Relaxed structures: amorphous Co74Fe11Y10B5

A learned potential made each cell by melting and quenching, and DFT then relaxed it at 0 K.

A cell of the glass, with its volume free (B5Co73Fe11Y10), relaxed in r2SCAN:
99
Lattice="10.7695 0 0 0 10.7695 0 0 0 10.7695" pbc="T T T"
Y 10.548 2.928 0.088
Co 7.888 3.834 0.131
Co 5.785 4.74 0.245
Co 8.034 9.547 0.155
Co 5.401 9.386 0.344
Co 3.115 9.025 0.424
Co 2.812 6.443 0.743
Y 0.465 10.426 0.745
Co 8.47 1.129 0.799
Co 6.436 2.181 0.996
Co 2.369 4.157 1.111
Co 0.612 5.892 1.262
Co 9.803 7.964 1.327
Co 4.356 3.135 1.39
Co 9.019 5.391 1.548
Co 4.297 0.402 1.623
Co 6.665 10.678 1.785
Co 2.334 1.731 1.986
Co 4.448 5.481 2.07
Y 7 7.422 2.119
Co 1.559 7.928 2.227
Co 4.113 7.891 2.164
Fe 8.516 3.077 2.378
Co 6.57 4.329 2.456
Co 8.783 9.858 2.479
Co 10.017 1.125 2.696
Co 2.584 9.955 2.709
Fe 5.459 1.984 3.134
Y 0.505 3.876 3.059
Co 10.442 6.65 3.24
Co 5.244 9.724 3.305
Co 7.765 1.131 3.44
Co 0.12 9.454 3.391
Co 2.663 6.166 3.663
Co 3.065 2.931 3.808
Co 8.762 5.048 3.806
Fe 1.187 1.078 3.939
B 7.323 9.804 3.987
Co 3.791 0.611 4.144
Co 4.817 4.428 4.104
Fe 3.608 8.319 4.379
Fe 7.068 3.172 4.601
Co 6.749 5.782 4.587
Co 9.615 2.305 4.689
Fe 1.155 7.859 4.803
Co 6.035 8.338 5.013
Co 9.021 10.66 5.032
Co 6.195 0.483 5.108
Co 2.099 10.08 5.126
Co 0.718 5.515 5.231
Y 8.88 7.85 5.175
Co 0.875 3.113 5.433
B 0.016 9.722 5.398
Co 4.835 2.463 5.486
Co 4.653 6.368 5.482
B 7.965 1.525 5.654
Co 2.908 4.453 5.673
Co 2.754 1.756 5.953
Co 4.3 9.952 6.144
Co 0.44 0.742 6.242
Y 8.887 4.377 6.443
Co 5.786 4.481 6.41
Co 2.761 7.275 6.407
Fe 6.807 6.744 6.948
Co 1.175 9.097 6.978
Fe 6.696 2.298 7.143
Co 9.216 1.359 7.235
Co 9.805 9.66 7.321
Co 4.903 7.975 7.354
Y 7.122 10.028 7.398
Co 2.563 0.204 7.584
Co 4.843 1.006 7.629
Fe 4.189 3.306 7.718
B 3.103 8.902 7.673
Co 3.017 5.365 7.771
Y 0.408 6.676 7.761
Y 1.08 3.103 7.928
Co 8.583 7.514 8.292
Co 6.89 4.282 8.535
Fe 5.186 5.854 8.612
Co 0.435 0.368 8.651
Co 4.462 9.733 8.95
Co 9.313 4.521 9.002
Co 8.159 2.31 9.095
Co 3.201 7.326 9.146
Co 1.86 9.383 9.228
Co 6.475 8.115 9.428
Co 9.069 0.26 9.477
Co 10.027 8.819 9.52
Co 5.619 2.749 9.611
Co 6.424 0.481 9.943
Co 3.696 4.549 9.933
Co 1.429 5.219 9.884
Co 7.43 6.048 9.891
Y 3.222 1.387 10.056
Fe 9.894 6.247 10.285
B 8.486 7.724 10.441
Co 1.091 7.705 10.568
Co 4.949 6.988 10.741

A cell of the glass, with its volume free (B5Co75Fe11Y10), relaxed in r2SCAN:
101
Lattice="10.8211 0 0 0 10.8211 0 0 0 10.8211" pbc="T T T"
Co 5.984 1.886 0.026
Co 8.587 4.49 0.02
Co 3.123 7.913 0.431
Co 1.865 3.311 0.53
Co 4.489 5.916 0.511
Co 1.95 5.599 0.711
Co 5.516 10.016 0.736
Co 0.931 9.562 0.85
Co 0.787 1.246 0.865
Co 6.238 4.436 0.941
Co 8.236 2.356 0.981
Co 10.304 5.91 1.369
Fe 7.843 6.748 1.516
Co 5.494 7.806 1.556
Co 9.762 8.275 1.552
Fe 9.544 0.265 1.726
Co 10.314 3.471 1.673
Co 7.63 9.244 1.719
Y 4.031 1.287 1.892
Fe 3.829 4.252 2.148
Co 1.238 7.52 2.082
Co 6.935 0.718 2.218
Fe 3.313 9.196 2.35
Fe 8.091 4.529 2.527
Co 3.397 6.627 2.517
Co 6.062 2.909 2.577
Co 1.691 0.204 2.712
Co 1.691 2.848 2.711
Fe 1.349 5.139 2.913
Co 5.798 5.74 2.969
Co 0.212 9.393 3.162
Co 5.752 9.8 3.204
Co 10.629 1.547 3.379
Co 8.352 2.243 3.372
Co 7.092 7.654 3.595
Co 10.017 3.883 3.919
Y 9.917 6.719 4.032
Fe 4.688 7.886 4.039
Co 3.738 2.722 4.111
B 1.904 1.705 4.335
Co 2.027 8.093 4.264
Co 6.026 1.328 4.415
Y 8.439 10.313 4.523
Co 5.91 3.935 4.564
Co 1.239 3.714 4.931
Co 7.873 5.104 4.868
Co 0.988 0.008 4.985
Y 3.514 5.247 5.094
Y 3.716 10.631 5.094
Co 10.744 8.846 5.344
Co 6.031 6.507 5.459
Co 10.748 1.883 5.764
Co 7.941 7.797 5.802
Co 3.595 7.929 6.109
Co 4.918 2.564 6.203
Co 10.056 4.336 6.174
Co 5.914 8.854 6.219
Co 2.559 2.223 6.25
Y 7.91 2.641 6.349
Co 1.716 9.051 6.715
Co 5.899 0.389 6.752
Co 5.865 4.727 6.93
Co 8.631 5.915 6.946
Co 10.498 10.621 6.916
Y 1.036 6.329 7.142
Co 9.735 8.146 7.15
Co 1.03 3.426 7.405
Fe 1.82 0.382 7.552
Co 4.446 6.562 7.63
Co 4.096 9.632 7.751
Co 10.191 1.863 8.032
Fe 3.494 3.891 7.99
Fe 6.735 7.138 8.034
Co 3.995 1.35 8.058
Y 8.226 10.299 8.151
B 5.921 9.079 8.299
Co 5.848 2.671 8.473
Co 9.83 4.288 8.537
Co 7.535 4.738 8.579
Co 2.58 8.119 8.699
Co 0.407 9.044 8.744
Co 1.919 2.178 9.176
Co 5.267 4.992 9.234
Co 5.708 0.02 9.26
Fe 8.134 2.362 9.344
Co 1.373 4.561 9.362
Co 0.32 0.36 9.51
Co 3.091 6.028 9.457
Y 9.283 6.928 9.636
Co 4.899 7.928 9.688
B 6.666 3.651 10.069
Co 10.453 2.736 10.228
Y 3.024 10.491 10.163
B 9.411 0.96 10.348
Co 7.046 8.697 10.283
Co 3.986 3.473 10.427
Co 6.684 6.358 10.363
Co 1.007 7.467 10.43
B 10.675 4.723 10.648
Co 9.58 9.65 10.588
Co 7.61 0.201 10.818

A cell of the glass, with its volume free (B5Co73Fe11Y10), relaxed in r2SCAN:
99
Lattice="10.7538 0 0 0 10.7538 0 0 0 10.7538" pbc="T T T"
Co 7.577 0.776 0.198
Co 9.675 4.284 0.175
Fe 0.926 9.404 0.245
Co 3.287 10.187 0.225
Co 9.155 9.48 0.328
Y 6.675 3.552 0.418
Co 1.321 3.067 0.485
Co 8.662 7.3 0.866
Y 3.629 5.184 0.952
Co 2.733 7.947 1.026
Co 6.829 9.288 1.112
Fe 6.36 6.764 1.221
Co 1.524 0.794 1.323
Co 5.677 0.768 1.693
Co 0.063 7.936 1.903
Co 10.014 5.767 2.016
Co 4.574 9.368 2
Y 9.724 2.344 2.093
Co 10.38 10.371 2.13
Co 1 4.428 2.271
Co 7.841 5.142 2.326
Co 7.93 0.19 2.382
Co 2.327 2.552 2.631
Co 2.01 9.449 2.569
Co 4.563 7.133 2.727
Co 3.464 0.514 2.795
Co 4.686 2.639 2.816
Co 8.621 8.753 2.78
Co 5.549 4.928 3.074
Co 6.99 3.091 3.302
Co 6.334 8.842 3.407
Co 6.987 6.822 3.651
Co 0.988 0.642 3.797
Y 1.956 6.707 3.757
Co 3.297 4.314 3.926
Co 9.394 4.373 3.864
Co 9.493 6.848 4.065
Fe 10.718 8.951 4.06
Co 9.248 0.153 4.275
Co 0.766 3.249 4.3
Co 4.071 8.846 4.305
Y 6.049 0.443 4.578
Co 8.409 2.296 4.879
Co 4.685 6.185 4.978
Fe 8.192 8.976 5.135
Co 2.076 9.631 5.051
Co 5.225 3.511 5.15
B 1.824 4.468 5.418
Y 3.06 1.761 5.465
Co 10.725 5.355 5.497
Co 10.594 1.526 5.681
B 9.833 3.518 5.717
Y 7.448 5.079 5.675
Fe 5.77 8.108 5.834
Co 0.712 7.57 5.902
Co 10.627 9.958 6.216
Fe 3.52 4.5 6.538
Co 8.329 0.333 6.582
Co 6.442 2.28 6.586
Fe 3.208 7.462 6.635
Co 9.292 7.464 6.579
Co 3.85 9.719 6.647
Co 0.866 3.308 6.841
B 1.69 9.052 6.984
Co 1.626 5.699 7.176
Co 1.783 0.218 7.293
Fe 8.642 2.583 7.278
Fe 5.182 5.915 7.37
Co 7.408 8.821 7.412
Co 5.988 10.565 7.436
B 9.257 9.412 7.475
Co 10.35 1.111 8.021
Co 4.691 2.933 7.978
Co 7.326 6.624 8.029
Y 9.768 5.065 8.09
Co 2.386 2.253 8.208
Co 0.883 7.603 8.208
Co 5.099 8.283 8.289
Co 6.808 4.122 8.427
Co 3.995 0.402 8.494
Fe 0.162 9.735 8.732
Co 6.65 1.554 8.788
Co 2.499 4.35 8.942
Co 3.368 6.533 8.921
Co 2.755 9.027 8.92
Co 8.384 10.524 9.013
Co 9.35 7.949 9.064
B 4.586 4.569 9.171
Co 0.352 2.937 9.285
Co 8.791 2.459 9.631
Co 1.706 0.639 9.668
Co 5.711 6.117 9.718
Fe 7.073 8.26 9.806
Co 5.652 10.332 10.025
Co 8.021 5.782 10.151
Co 10.239 0.775 10.512
Y 0.814 6.278 10.504
Y 3.893 2.075 10.718
Co 4.741 8.065 10.698

A cell of the glass, with its volume free (B5Co75Fe11Y10), relaxed in r2SCAN:
101
Lattice="10.836 0 0 0 10.836 0 0 0 10.836" pbc="T T T"
Co 8.16 2.412 0.338
Co 6.688 4.412 0.345
Co 7.768 6.474 0.31
Fe 3.279 8.91 0.323
Co 9.901 0.741 0.532
Fe 6.73 10.501 0.577
Y 9.481 8.963 0.718
B 9.749 6.266 0.837
Co 10.363 2.927 1.242
B 2.453 7.245 1.183
Co 2.752 0.316 1.277
Fe 2.462 2.815 1.397
Co 4.723 7.025 1.402
Co 4.82 4.506 1.636
Co 8.719 4.602 1.558
Co 6.986 8.232 1.702
Co 2.707 5.393 1.837
Co 0.57 6.948 1.829
Co 1.365 9.223 1.781
Co 4.935 9.543 1.78
Y 5.071 1.649 1.912
Fe 8.159 0.928 2.178
Co 0.712 1.102 2.179
Co 7.133 3.26 2.381
Co 6.654 5.845 2.508
Co 8.951 6.835 2.579
Co 10.511 5.046 2.781
Co 3.137 8.088 2.979
Co 1.003 3.292 3.204
Co 6.714 10.243 3.167
Co 10.051 10.562 3.194
Co 9.394 2.6 3.374
Co 3.398 3.714 3.523
Co 4.434 5.98 3.54
Co 2.633 1.509 3.629
Co 5.808 7.95 3.65
Fe 0.071 8.287 3.694
Co 8.494 8.861 3.727
Co 1.649 10.293 3.804
Co 5.643 3.999 3.908
Fe 8.256 4.715 4.027
B 7.594 6.972 4.046
Co 6.818 1.859 4.196
Y 1.714 5.881 4.411
Co 0.258 1.517 4.647
Co 8.338 0.278 4.741
Y 4.561 10.384 4.838
Co 9.534 6.786 5.008
Co 4.398 2.309 5.211
Co 10.448 4.066 5.227
Co 6.307 5.917 5.23
Co 2.306 8.66 5.252
Co 2.029 3.021 5.44
Co 4.313 7.448 5.368
Co 8.748 2.44 5.666
Co 6.665 3.526 5.87
Co 4.101 4.694 5.917
Co 2.321 0.801 6.031
Y 10.571 10.056 6.173
Y 7.193 8.554 6.313
B 10.616 5.742 6.449
Co 0.671 7.611 6.366
Co 6.507 1.158 6.497
Fe 8.393 5.189 6.484
Co 2.751 6.633 6.857
Co 10.746 2.164 6.964
B 5.239 2.703 6.96
Co 1.429 4.542 7.009
Fe 8.517 0.816 7.491
Co 3.346 2.887 7.542
Co 4.979 6.66 7.526
Co 9.49 7.175 7.504
Co 4.395 0.825 7.607
Co 5.862 4.594 7.723
Co 8.133 3.276 7.85
Y 3.117 9.029 8.047
Co 10.141 4.677 8.135
Co 1.899 0.671 8.294
Co 3.301 5.018 8.446
Co 0.987 6.504 8.383
Co 6.314 10.565 8.451
Co 1.284 2.908 8.645
Fe 7.635 5.907 8.729
Co 0.173 8.772 8.657
Co 8.71 9.154 8.67
Fe 10.462 0.244 8.978
Y 5.992 2.354 9.409
Co 9.825 2.475 9.372
Co 9.804 6.792 9.712
Co 8.186 0.307 9.754
Co 3.214 1.824 9.924
Co 5.328 5.603 9.861
Y 6.021 8.232 9.853
Co 8.909 4.473 10.133
Co 3.27 6.663 10.105
Fe 4.472 10.745 10.177
Co 1.407 10.241 10.309
Co 1.243 7.849 10.438
Co 3.763 3.956 10.516
Co 1.033 1.74 10.635
Y 0.927 4.831 10.618
